Relaxed crystal structures

CoPd6B3 (P63mc), relaxed in r2SCAN:
{"group": "P6_3mc", "cell": {"a": 7.486, "c": 4.946}, "sites": [["Co", "2b", "1/3", "2/3", 0.03], ["Pd", "6c", 0.1256, 0.8744, 0.2374], ["Pd", "6c", 0.5426, 0.4574, 0.087], ["B", "6c", 0.8098, 0.1902, 0.3454]]}

Co2Pd6B (Fm-3m), relaxed in r2SCAN:
{"group": "Fm-3m", "cell": {"a": 7.937}, "sites": [["Co", "8c", 0.25, 0.25, 0.25], ["Pd", "24e", 0.2564, 0, 0], ["B", "4a", 0, 0, 0]]}

Ni2Pd6B (Fm-3m), relaxed in r2SCAN:
{"group": "Fm-3m", "cell": {"a": 7.908}, "sites": [["Ni", "8c", 0.25, 0.25, 0.25], ["Pd", "24e", 0.2564, 0, 0], ["B", "4a", 0, 0, 0]]}

NiPd6B (R-3), relaxed in r2SCAN:
{"group": "R-3", "cell": {"a": 7.407, "c": 6.95}, "sites": [["Ni", "3a", 0, 0, 0], ["B", "3b", 0, 0, 0.5], ["Pd", "18f", 0.2456, 0.1945, 0.3255]]}

CoPd4B (C2/m), relaxed in r2SCAN:
{"group": "C2/m", "cell": {"a": 4.8, "b": 14.433, "c": 4.801, "beta": 106.84}, "sites": [["Co", "4i", 0.2429, 0, 0.2429], ["B", "4g", 0, 0.1025, 0], ["Pd", "8j", 0.2522, 0.2015, 0.2531], ["Pd", "8j", 0.2666, 0.0953, 0.7332]]}

Ni2Pd3B (P4332), relaxed in r2SCAN:
{"group": "P4_332", "cell": {"a": 6.683}, "sites": [["Ni", "8c", 0.315, 0.315, 0.315], ["Pd", "12d", 0.125, 0.3034, 0.9466], ["B", "4b", 0.625, 0.625, 0.625]]}

Li7NiPd12B4 (R3), relaxed in r2SCAN:
{"group": "R3", "cell": {"a": 9.557, "c": 11.703}, "sites": [["Ni", "3a", 0, 0, 0.3139], ["Li", "3a", 0, 0, 0.9453], ["Li", "9b", 0.6293, 0.7641, 0.5657], ["Li", "9b", 0.2, 0.9058, 0.3517], ["Pd", "9b", 0.6719, 0.5068, 0.4627], ["Pd", "9b", 0.875, 0.0641, 0.5022], ["Pd", "9b", 0.1198, 0.1919, 0.7451], ["Pd", "9b", 0.325, 0.2298, 0.2901], ["B", "3a", 0, 0, 0.625], ["B", "9b", 0.4089, 0.3361, 0.4528]]}

Li3NiPd12B2 (Cm), relaxed in r2SCAN:
{"group": "Cm", "cell": {"a": 9.738, "b": 5.625, "c": 9.746, "beta": 109.41}, "sites": [["Li", "2a", 0, 0, 0], ["Li", "2a", 0.2481, 0, 0.7502], ["Li", "2a", 0.4999, 0, 0.5022], ["Ni", "2a", 0.7512, 0, 0.2516], ["Pd", "2a", 0.0081, 0, 0.5016], ["Pd", "2a", 0.2388, 0, 0.2461], ["Pd", "2a", 0.5161, 0, 0.0111], ["Pd", "2a", 0.7385, 0, 0.7469], ["Pd", "4b", 0.2502, 0.2464, 0.4908], ["Pd", "4b", 0.2507, 0.2589, 0.9954], ["Pd", "4b", 0.4983, 0.2569, 0.2572], ["Pd", "4b", 0.499, 0.2425, 0.7594], ["B", "2a", 0.3734, 0, 0.1235], ["B", "2a", 0.876, 0, 0.6278]]}

Li3Pd12CuB2 (Cm), relaxed in r2SCAN:
{"group": "Cm", "cell": {"a": 9.718, "b": 5.626, "c": 9.742, "beta": 109.15}, "sites": [["Li", "2a", 0, 0, 0], ["Li", "2a", 0.2499, 0, 0.7506], ["Li", "2a", 0.5016, 0, 0.5024], ["Cu", "2a", 0.7509, 0, 0.2509], ["Pd", "2a", 0.0131, 0, 0.5057], ["Pd", "2a", 0.236, 0, 0.2434], ["Pd", "2a", 0.5164, 0, 0.0104], ["Pd", "2a", 0.7376, 0, 0.7453], ["Pd", "4b", 0.2527, 0.2463, 0.4896], ["Pd", "4b", 0.2521, 0.2585, 0.9945], ["Pd", "4b", 0.4976, 0.2562, 0.2589], ["Pd", "4b", 0.4991, 0.2429, 0.76], ["B", "2a", 0.3747, 0, 0.1244], ["B", "2a", 0.8764, 0, 0.6271]]}

Mg3NiPd12B2 (R3m), relaxed in PBEsol:
{"group": "R3m", "cell": {"a": 5.633, "c": 27.574}, "sites": [["Ni", "3a", 0, 0, 0.1249], ["Mg", "3a", 0, 0, 0.3747], ["Mg", "3a", 0, 0, 0.6251], ["Mg", "3a", 0, 0, 0.8752], ["B", "3a", 0, 0, -0.0001], ["B", "3a", 0, 0, 0.5], ["Pd", "9b", 0.8312, 0.1688, 0.0442], ["Pd", "9b", 0.1711, 0.8289, 0.9569], ["Pd", "9b", 0.8268, 0.1732, 0.5413], ["Pd", "9b", 0.1712, 0.8288, 0.4574]]}

Ni2Pd6B (Pmmm), relaxed in r2SCAN:
{"group": "Pmmm", "cell": {"a": 2.901, "b": 5.739, "c": 7.2}, "sites": [["Ni", "2o", 0.5, 0.2615, 0], ["Pd", "2p", 0.5, 0.2591, 0.5], ["Pd", "2q", 0, 0, 0.2099], ["Pd", "2r", 0, 0.5, 0.2207], ["B", "1c", 0, 0, 0.5]]}

Ni5Pd30B4 (I4/m), relaxed in PBEsol:
{"group": "I4/m", "cell": {"a": 6.242, "c": 26.905}, "sites": [["Ni", "2a", 0, 0, 0], ["Ni", "8h", 0.3965, 0.1896, 0], ["Pd", "16i", 0.1009, 0.3003, 0.0611], ["Pd", "16i", 0.3965, 0.1912, 0.1354], ["Pd", "16i", 0.1016, 0.3084, 0.2118], ["Pd", "4e", 0, 0, 0.1321], ["Pd", "4e", 0, 0, 0.2878], ["Pd", "4e", 0, 0, 0.4433], ["B", "4e", 0, 0, 0.2074], ["B", "4e", 0, 0, 0.3669]]}

NiPd8B (C2/m), relaxed in PBEsol:
{"group": "C2/m", "cell": {"a": 33.833, "b": 2.834, "c": 5.677, "beta": 94.77}, "sites": [["Ni", "4i", 0.0007, 0, 0.2497], ["Pd", "4i", 0.5466, 0, 0.02], ["Pd", "4i", 0.5464, 0, 0.526], ["Pd", "4i", 0.1017, 0, 0.301], ["Pd", "4i", 0.1025, 0, 0.8002], ["Pd", "4i", 0.662, 0, 0.0667], ["Pd", "4i", 0.6625, 0, 0.5957], ["Pd", "4i", 0.2226, 0, 0.3592], ["Pd", "4i", 0.222, 0, 0.8631], ["B", "4i", 0.1623, 0, 0.3312]]}

Ni5Pd10B2 (I4/m), relaxed in r2SCAN:
{"group": "I4/m", "cell": {"a": 6.28, "c": 11.267}, "sites": [["Ni", "2a", 0, 0, 0], ["Ni", "8h", 0.4005, 0.1773, 0], ["Pd", "16i", 0.1052, 0.3067, 0.1586], ["Pd", "4e", 0, 0, 0.3634], ["B", "4e", 0, 0, 0.1813]]}

Ni2Pd6B (Pmmm), relaxed in PBEsol:
{"group": "Pmmm", "cell": {"a": 2.864, "b": 5.71, "c": 7.147}, "sites": [["Ni", "2o", 0.5, 0.2635, 0], ["Pd", "2p", 0.5, 0.2611, 0.5], ["Pd", "2q", 0, 0, 0.2111], ["Pd", "2r", 0, 0.5, 0.2238], ["B", "1c", 0, 0, 0.5]]}
